Relaxed structures: Fd-3m CoAl2O4(100) on C2/m Al2O3(100)

1 cell of CoAl2O4(100) on 2 of Al2O3(100), with [01-1] along [001]; the film is strained by +1.8% and −1.7% in the plane and +0.0% along its normal. The learned potential PET-MAD placed the film on the substrate, for up to three pairs of terminations. DFT then relaxed up to 6 Å on each side of the interface, with the rest of the substrate held and the rest of the film rigid, and the same atoms of each slab alone.

The interface (50 Al, 9 Co and 84 O atoms), relaxed in r2SCAN+rVV10:
143
Lattice="0 5.6097 0 -5.8057 0 0 0 0 56" pbc="T T F"
O -4.354 1.139 7.338
O -1.451 1.139 7.338
O -4.355 4.311 7.362
O -1.452 4.311 7.362
Al -2.902 5.534 7.596
Al 0 5.534 7.596
Al -4.354 2.719 8.176
Al -1.451 2.719 8.176
O -5.805 2.703 9.191
O -2.902 2.703 9.191
O -5.805 5.559 9.415
O -2.902 5.559 9.415
Al -4.354 5.522 10.382
Al -1.451 5.522 10.382
Al -5.805 2.798 11.073
Al -2.902 2.798 11.073
O -4.354 3.965 11.165
O -1.451 3.965 11.165
O -4.353 1.454 11.271
O -1.451 1.454 11.271
O -2.903 2.636 13.019
O 0 2.636 13.019
O -2.903 0.106 13.147
O 0 0.106 13.147
Al -4.354 1.284 13.189
Al -1.451 1.284 13.189
Al -2.903 4.162 13.957
Al 0 4.162 13.957
O -4.354 4.113 14.939
O -1.451 4.113 14.939
O -4.354 1.406 15.047
O -1.451 1.406 15.047
Al -2.903 1.357 16.029
Al 0 1.357 16.029
Al -4.354 4.235 16.797
Al -1.451 4.235 16.797
O -2.903 5.413 16.839
O 0 5.413 16.839
O -2.903 2.883 16.967
O 0 2.883 16.967
O -4.354 4.061 18.721
O -1.451 4.061 18.721
O -4.354 1.531 18.849
O -1.451 1.531 18.849
Al -2.903 2.709 18.891
Al 0 2.709 18.891
Al -4.354 5.587 19.659
Al -1.451 5.587 19.659
O -2.903 5.538 20.64
O 0 5.538 20.64
O -2.903 2.831 20.749
O 0 2.831 20.749
Al -4.354 2.782 21.731
Al -1.451 2.782 21.731
Al -2.903 0.05 22.499
Al 0 0.05 22.499
O -4.354 1.228 22.541
O -1.451 1.228 22.541
O -4.354 4.308 22.669
O -1.451 4.308 22.669
O -2.887 5.485 24.422
O -0.019 5.489 24.415
O -2.888 2.971 24.546
O -0.008 2.977 24.539
Al -4.349 4.138 24.601
Al -1.447 4.149 24.614
Al -2.894 1.411 25.331
Al -0.049 1.417 25.317
O -4.383 1.343 26.228
O -1.463 1.397 26.351
O -4.333 4.26 26.445
O -1.413 4.259 26.524
Al -5.745 4.119 27.472
Al -2.894 4.304 27.497
Al -4.343 1.392 28.007
O -2.909 0.276 28.233
O -5.776 2.515 28.199
Al -1.623 1.636 28.258
O -3.074 2.727 28.265
O -5.474 5.535 28.577
O -1.377 1.322 30.046
O -1.522 4.107 30.02
Al -0.552 5.456 30.135
Co -1.411 2.762 31.221
O -5.488 5.491 31.803
O -3.114 5.502 32.213
Al -4.259 1.26 32.33
O -5.501 2.689 32.289
O -3.052 2.688 32.337
Al -4.25 4.121 32.32
Co -1.39 5.488 33.019
O -4.328 1.448 34.164
Al -5.77 2.692 34.21
Al -2.832 2.69 34.224
O -4.326 3.936 34.159
O -1.39 1.423 34.296
O -1.39 3.956 34.3
Co -4.295 5.494 35.3
O -2.673 2.69 36.111
O -0.113 2.69 36.111
Al -1.393 1.288 36.231
Al -1.393 4.092 36.231
O -2.673 5.495 36.351
O -0.114 5.495 36.351
Co -4.296 2.69 37.203
O -1.393 1.133 38.137
O -1.393 4.248 38.137
Al -5.747 5.495 38.248
Al -2.845 5.495 38.248
O -4.296 1.132 38.36
O -4.296 4.248 38.36
Co -1.393 2.69 39.293
O -5.576 5.495 40.145
O -3.016 5.495 40.145
Al -4.296 1.288 40.266
Al -4.296 4.093 40.266
O -5.575 2.69 40.386
O -3.016 2.69 40.386
Co -1.393 5.495 41.238
O -4.296 1.443 42.171
O -4.296 3.937 42.171
Al -5.747 2.69 42.283
Al -2.845 2.69 42.283
O -1.393 1.443 42.394
O -1.393 3.937 42.395
Co -4.366 5.499 43.315
O -2.686 2.703 44.176
O -0.118 2.693 44.19
Al -1.421 1.276 44.285
Al -1.37 4.081 44.32
O -2.699 5.421 44.333
O -0.136 5.497 44.46
Co -4.301 2.878 45.236
O -1.543 1.127 46.113
Al -2.925 5.442 46.151
O -4.191 1.196 46.316
O -1.443 4.26 46.373
Al -0.024 0.024 46.467
O -4.395 4.365 46.519
Co -1.528 2.518 47.549
Al -4.365 1.932 47.952
O -0.085 1.183 48.127
O -3.007 2.532 48.68

The strained slab of Fd-3m CoAl2O4(100) alone (18 Al, 9 Co and 36 O atoms), relaxed in r2SCAN+rVV10:
63
Lattice="0 5.6097 0 -5.8057 0 0 0 0 32" pbc="T T F"
O -0.204 1.55 6.701
O -1.555 4.274 6.651
Al -0.647 5.598 7.068
Co -1.306 2.761 7.661
O -5.575 5.442 8.683
O -3.154 5.553 8.785
Al -4.337 1.315 8.912
O -3.029 2.713 8.923
O -5.544 2.746 9.028
Al -4.256 4.136 9.024
Co -1.495 5.492 9.786
O -4.307 1.459 10.8
Al -5.755 2.704 10.896
Al -2.824 2.68 10.879
O -4.271 3.944 10.853
O -1.392 1.43 10.989
O -1.393 3.954 10.998
Co -4.289 5.525 11.97
O -2.668 2.692 12.794
O -0.109 2.693 12.794
Al -1.389 1.29 12.914
Al -1.389 4.095 12.914
O -2.668 5.497 13.034
O -0.109 5.497 13.034
Co -4.291 2.692 13.886
O -1.389 1.135 14.82
O -1.388 4.25 14.82
Al -5.743 5.497 14.931
Al -2.84 5.497 14.931
O -4.291 1.135 15.043
O -4.291 4.25 15.043
Co -1.388 2.693 15.976
O -5.571 5.497 16.828
O -3.011 5.497 16.828
Al -4.292 1.29 16.949
Al -4.291 4.095 16.949
O -5.571 2.692 17.069
O -3.012 2.692 17.069
Co -1.388 5.497 17.921
O -4.291 1.445 18.855
O -4.291 3.94 18.855
Al -5.743 2.692 18.966
Al -2.84 2.692 18.966
O -1.389 1.445 19.078
O -1.388 3.94 19.078
Co -4.361 5.502 19.998
O -2.681 2.705 20.859
O -0.113 2.695 20.873
Al -1.416 1.279 20.968
Al -1.365 4.083 21.003
O -2.694 5.423 21.016
O -0.131 5.499 21.143
Co -4.296 2.881 21.919
O -1.538 1.13 22.796
Al -2.92 5.444 22.834
O -4.186 1.198 22.999
Al -0.019 0.026 23.15
O -1.438 4.263 23.056
O -4.39 4.367 23.202
Co -1.524 2.52 24.232
Al -4.36 1.935 24.635
O -0.081 1.185 24.81
O -3.002 2.535 25.363

The interface (50 Al, 9 Co and 84 O atoms), relaxed in r2SCAN+rVV10:
143
Lattice="0 5.6097 0 -5.8057 0 0 0 0 56" pbc="T T F"
O -4.354 1.139 7.203
O -1.451 1.139 7.203
O -4.355 4.311 7.228
O -1.452 4.311 7.228
Al -2.902 5.534 7.462
Al 0 5.534 7.462
Al -4.354 2.719 8.042
Al -1.451 2.719 8.042
O -5.805 2.703 9.057
O -2.902 2.703 9.057
O -5.805 5.559 9.281
O -2.902 5.559 9.281
Al -4.354 5.522 10.248
Al -1.451 5.522 10.248
Al -5.805 2.798 10.939
Al -2.902 2.798 10.939
O -4.354 3.965 11.031
O -1.451 3.965 11.031
O -4.353 1.454 11.137
O -1.451 1.454 11.137
O -2.903 2.636 12.885
O 0 2.636 12.885
O -2.903 0.106 13.013
O 0 0.106 13.013
Al -4.354 1.284 13.055
Al -1.451 1.284 13.055
Al -2.903 4.162 13.823
Al 0 4.162 13.823
O -4.354 4.113 14.804
O -1.451 4.113 14.804
O -4.354 1.406 14.913
O -1.451 1.406 14.913
Al -2.903 1.357 15.895
Al 0 1.357 15.895
Al -4.354 4.235 16.663
Al -1.451 4.235 16.663
O -2.903 5.413 16.705
O 0 5.413 16.705
O -2.903 2.883 16.833
O 0 2.883 16.833
O -4.354 4.061 18.586
O -1.451 4.061 18.586
O -4.354 1.531 18.715
O -1.451 1.531 18.715
Al -2.903 2.709 18.756
Al 0 2.709 18.756
Al -4.354 5.587 19.524
Al -1.451 5.587 19.524
O -2.903 5.538 20.506
O 0 5.538 20.506
O -2.903 2.831 20.615
O 0 2.831 20.615
Al -4.354 2.782 21.597
Al -1.451 2.782 21.597
Al -2.903 0.05 22.365
Al 0 0.05 22.365
O -4.354 1.228 22.407
O -1.451 1.228 22.407
O -4.354 4.308 22.535
O -1.451 4.308 22.535
O -5.795 5.484 24.288
O -2.91 5.489 24.289
O -5.794 2.965 24.413
O -2.909 2.969 24.418
Al -4.353 4.145 24.477
Al -1.448 4.135 24.465
Al -5.778 1.407 25.204
Al -2.93 1.412 25.21
O -1.451 1.36 26.128
O -4.355 1.365 26.227
O -1.441 4.252 26.325
O -4.345 4.258 26.365
Al -2.876 4.16 27.323
Al -0.007 4.272 27.352
Al -1.397 1.472 27.907
O -2.863 2.577 28.083
O -0.051 0.221 28.178
Al -4.399 1.471 28.163
O -0.018 2.708 28.186
O -2.853 0.067 28.323
O -4.19 1.249 30.015
Al -3.059 5.523 30.192
O -2.066 4.152 30.4
Co -4.529 2.414 31.424
O -2.949 0.156 32.094
Al -1.647 4.223 32.135
O -0.476 0.053 32.241
O -0.379 2.793 32.387
O -2.939 2.791 32.48
Al -1.643 1.379 32.555
Co -4.62 0.097 33.201
O -1.662 4.116 34.179
O -1.651 1.641 34.341
Al -3.115 2.909 34.348
Al -0.201 2.914 34.343
O -4.567 1.639 34.444
O -4.564 4.162 34.426
Co -1.656 0.013 35.399
O -3.283 2.907 36.236
O -0.037 2.906 36.236
Al -4.563 1.504 36.356
Al -4.563 4.309 36.356
O -3.283 0.102 36.476
O -0.036 0.102 36.476
Co -1.66 2.906 37.328
O -4.563 1.349 38.262
O -4.562 4.464 38.262
Al -3.111 0.102 38.374
Al -0.208 0.102 38.374
O -1.66 1.349 38.485
O -1.66 4.464 38.485
Co -4.562 2.907 39.419
O -2.94 0.102 40.271
O -0.38 0.102 40.271
Al -1.66 1.504 40.391
Al -1.66 4.309 40.391
O -2.939 2.906 40.511
O -0.38 2.906 40.511
Co -4.562 0.102 41.363
O -1.659 1.659 42.297
O -1.66 4.154 42.297
Al -3.111 2.906 42.408
Al -0.208 2.906 42.408
O -4.562 1.659 42.52
O -4.562 4.154 42.52
Co -1.728 0.104 43.439
O -3.282 2.906 44.319
O -0.045 2.914 44.3
Al -4.586 1.489 44.409
Al -4.538 4.293 44.444
O -0.059 0.023 44.46
O -3.305 0.096 44.583
Co -1.657 3.091 45.366
O -4.709 1.34 46.238
Al -0.284 0.044 46.275
O -1.545 1.408 46.442
O -4.611 4.471 46.499
Al -3.19 0.233 46.594
O -1.75 4.58 46.645
Co -4.695 2.726 47.669
Al -1.721 2.124 48.082
O -3.245 1.373 48.254
O -0.362 2.73 48.806

The strained slab of Fd-3m CoAl2O4(100) alone (18 Al, 9 Co and 36 O atoms), relaxed in r2SCAN+rVV10:
63
Lattice="0 5.6097 0 -5.8057 0 0 0 0 32" pbc="T T F"
O -4.122 1.266 6.591
O -2.162 4.253 6.987
Al -3.235 5.543 7.094
Co -4.531 2.392 7.966
Al -1.649 4.201 8.736
O -0.492 0.038 8.845
O -2.968 0.113 8.879
O -0.369 2.791 8.989
O -2.936 2.776 9.091
Al -1.637 1.373 9.191
Co -4.683 0.089 9.884
O -1.65 4.1 10.816
O -1.633 1.636 10.972
Al -3.107 2.903 10.974
Al -0.197 2.911 10.979
O -4.563 1.641 11.08
O -4.56 4.149 11.069
Co -1.649 0.003 12.029
O -3.273 2.894 12.872
O -0.027 2.894 12.872
Al -4.553 1.492 12.992
Al -4.553 4.296 12.992
O -3.273 0.089 13.113
O -0.027 0.089 13.113
Co -1.65 2.894 13.965
O -4.553 1.336 14.898
O -4.553 4.452 14.898
Al -3.102 0.089 15.01
Al -0.199 0.089 15.01
O -1.65 1.336 15.121
O -1.65 4.452 15.121
Co -4.553 2.894 16.055
O -2.93 0.089 16.907
O -0.37 0.089 16.907
Al -1.65 1.491 17.027
Al -1.65 4.296 17.027
O -2.93 2.894 17.147
O -0.371 2.894 17.147
Co -4.553 0.089 18
O -1.65 1.647 18.933
O -1.65 4.141 18.933
Al -3.102 2.894 19.045
Al -0.199 2.894 19.045
O -4.553 1.647 19.156
O -4.553 4.141 19.156
Co -1.719 0.091 20.075
O -0.035 2.902 20.936
Al -4.577 1.476 21.045
O -3.272 2.893 20.955
O -0.05 0.01 21.096
Al -4.528 4.28 21.08
O -3.295 0.084 21.219
Co -1.648 3.078 22.002
Al -0.274 0.032 22.912
O -4.699 1.327 22.874
O -1.536 1.395 23.079
O -4.601 4.458 23.135
Al -3.18 0.221 23.23
O -1.74 4.567 23.281
Co -4.686 2.713 24.305
Al -1.712 2.111 24.718
O -3.236 1.361 24.89
O -0.353 2.717 25.442
